Relaxed structures: I4/mmm In(110) on F-43m NiMnSb(110)

9 cells of In(110) on 4 of NiMnSb(110), with [3-31] along [1-1-2]; the film is strained by +1.5% and −3.4% in the plane and +2.3% along its normal. The learned potential PET-MAD placed the film on the substrate, for up to three pairs of terminations. DFT then relaxed up to 6 Å on each side of the interface, with the rest of the substrate held and the rest of the film rigid, and the same atoms of each slab alone.

The interface (In45Mn24Ni24Sb24), relaxed in r2SCAN+rVV10:
117
Lattice="4.1483 5.8666 0 -12.4448 5.8666 0 0 0 35.84" pbc="T T F"
Ni 0 1.467 6.704
Mn -6.222 2.933 6.704
Mn -2.074 2.933 6.704
Mn 2.074 2.933 6.704
Sb -10.371 5.867 6.704
Sb -6.222 5.867 6.704
Sb -2.074 5.867 6.704
Sb 2.074 5.867 6.704
Ni -8.297 7.333 6.704
Ni -4.148 7.333 6.704
Ni 0 7.333 6.704
Mn -6.222 8.8 6.704
Mn 0 0 8.778
Sb -4.148 2.933 8.778
Sb 0 2.933 8.778
Ni -6.222 4.4 8.778
Ni -2.074 4.4 8.778
Ni 2.074 4.4 8.778
Mn -8.296 5.867 8.778
Mn -4.148 5.867 8.778
Mn 0 5.867 8.778
Sb -8.296 8.8 8.778
Sb -4.148 8.8 8.778
Ni -6.222 10.267 8.778
Ni 0 1.467 10.853
Mn -6.222 2.933 10.853
Mn -2.074 2.933 10.853
Mn 2.074 2.933 10.853
Sb -10.371 5.867 10.853
Sb -6.222 5.867 10.853
Sb -2.074 5.867 10.853
Sb 2.074 5.867 10.853
Ni -8.297 7.333 10.853
Ni -4.148 7.333 10.853
Ni 0 7.333 10.853
Mn -6.222 8.8 10.853
Sb -4.151 2.922 12.932
Sb 0.001 2.922 12.937
Ni -6.232 4.391 12.935
Ni -2.08 4.394 12.938
Ni 2.072 4.392 12.928
Mn -8.304 5.847 12.928
Mn -4.158 5.848 12.938
Mn -0.01 5.85 12.926
Mn 4.141 5.855 12.925
Sb -8.299 8.785 12.932
Sb -4.149 8.777 12.936
Ni -6.228 10.252 12.924
Ni -0.004 1.442 15.01
Mn -2.072 2.921 15.012
Sb -6.232 5.832 15.041
Sb -2.078 5.833 15.049
Sb -10.385 5.856 14.995
Sb 2.081 5.863 15.005
Ni -8.308 7.293 14.994
Ni -4.157 7.282 15.013
Ni -0.007 7.293 14.98
Mn -6.236 8.747 14.979
Mn -10.377 8.787 15.004
Mn -2.102 8.772 15.002
Sb -4.165 2.92 16.995
Sb 0.035 2.935 17.049
Ni 2.07 4.421 17.044
Sb -8.33 8.806 17.034
Sb -4.168 8.813 17.034
Ni -6.257 10.216 16.977
Ni -6.225 4.375 17.114
Mn -8.382 5.846 17.109
Mn 0.025 5.868 17.098
Ni -2.062 4.365 17.155
Mn -4.139 5.857 17.172
Mn -8.296 11.723 17.16
In -6.447 5.802 19.221
In 1.907 5.364 19.4
In -1.694 5.653 19.394
In -6.249 10.699 19.407
In -2.476 2.648 19.462
In 0.51 1.63 19.73
In -5.667 3.017 19.729
In -4.148 7.418 19.684
In -8.786 7.52 19.661
In -6.582 8.57 21.625
In -0.462 3.732 21.869
In -3.683 4.571 21.915
In -0.3 6.975 21.964
In -9.802 9.164 21.98
In 2.896 6.451 22.132
In -7.009 5.433 22.187
In -10.323 5.904 22.272
In -3.535 8.161 22.443
In 0.653 2.247 24.608
In -2.573 2.899 24.608
In -5.8 3.551 24.608
In 1.114 5.506 24.608
In -2.113 6.158 24.608
In -5.339 6.81 24.608
In -8.565 7.462 24.608
In -4.878 10.069 24.608
In -8.105 10.721 24.608
In -1.192 0.935 26.961
In 2.496 3.542 26.961
In -0.731 4.194 26.961
In -3.957 4.846 26.961
In -7.184 5.498 26.961
In -10.41 6.15 26.961
In -0.27 7.453 26.961
In -3.496 8.105 26.961
In -6.723 8.757 26.961
In 0.652 2.242 29.339
In -2.574 2.894 29.339
In -5.801 3.546 29.339
In 1.113 5.501 29.339
In -2.113 6.153 29.339
In -5.34 6.805 29.339
In -8.566 7.457 29.339
In -4.879 10.064 29.339
In -8.105 10.716 29.339

The strained slab of I4/mmm In(110) alone (In45), relaxed in r2SCAN+rVV10:
45
Lattice="4.1483 5.8666 0 -12.4448 5.8666 0 0 0 23.04" pbc="T T F"
In 0.618 2.101 6.576
In -2.609 2.753 6.576
In -5.835 3.405 6.576
In 1.079 5.361 6.576
In -2.148 6.012 6.576
In -5.374 6.664 6.576
In -8.601 7.316 6.576
In -4.913 9.924 6.576
In -8.14 10.575 6.576
In -1.225 0.797 9.025
In -0.764 4.056 9.025
In -3.991 4.708 9.025
In -7.217 5.359 9.025
In -10.443 6.011 9.025
In -0.303 7.315 9.025
In -3.53 7.967 9.025
In -6.756 8.619 9.025
In -9.982 9.271 9.025
In 0.62 2.104 11.52
In -2.607 2.756 11.52
In -5.833 3.407 11.52
In 1.081 5.363 11.52
In -2.146 6.015 11.52
In -5.372 6.667 11.52
In -8.599 7.318 11.52
In -4.911 9.926 11.52
In -8.138 10.578 11.52
In -1.225 0.791 13.873
In -0.764 4.051 13.873
In -3.991 4.702 13.873
In -7.217 5.354 13.873
In -10.443 6.006 13.873
In -0.303 7.31 13.873
In -3.53 7.962 13.873
In -6.756 8.614 13.873
In -9.982 9.265 13.873
In 0.619 2.099 16.251
In -2.608 2.751 16.251
In -5.834 3.402 16.251
In 1.08 5.358 16.251
In -2.147 6.01 16.251
In -5.373 6.662 16.251
In -8.6 7.314 16.251
In -4.912 9.921 16.251
In -8.139 10.573 16.251
